Relaxed surfaces of SmScFe2Si2 (P4/nmm)

Miller indices refer to the conventional cell with roughly a = 3.9 Å, c = 13.0 Å. A slab's termination, or an adsorbate's site, needn't be the most stable one. Unless it was free, the lattice is the bulk crystal's, which may come from another functional.

A (001) slab (4 Fe, 2 Sc, 4 Si and 2 Sm atoms, net moment 9.8 μB), relaxed in r2SCAN:
12
Lattice="3.8236 0 0 0 3.8236 0 0 0 27.4011" pbc="T T F"
Sm 2.868 2.868 7.837
Si 0.956 0.956 8.883
Fe 2.868 0.956 10.344
Fe 0.956 2.868 10.344
Si 2.868 2.868 11.928
Sc 0.956 0.956 12.621
Sc 2.868 2.868 14.78
Si 0.956 0.956 15.473
Fe 2.868 0.956 17.057
Fe 0.956 2.868 17.057
Si 2.868 2.868 18.518
Sm 0.956 0.956 19.564
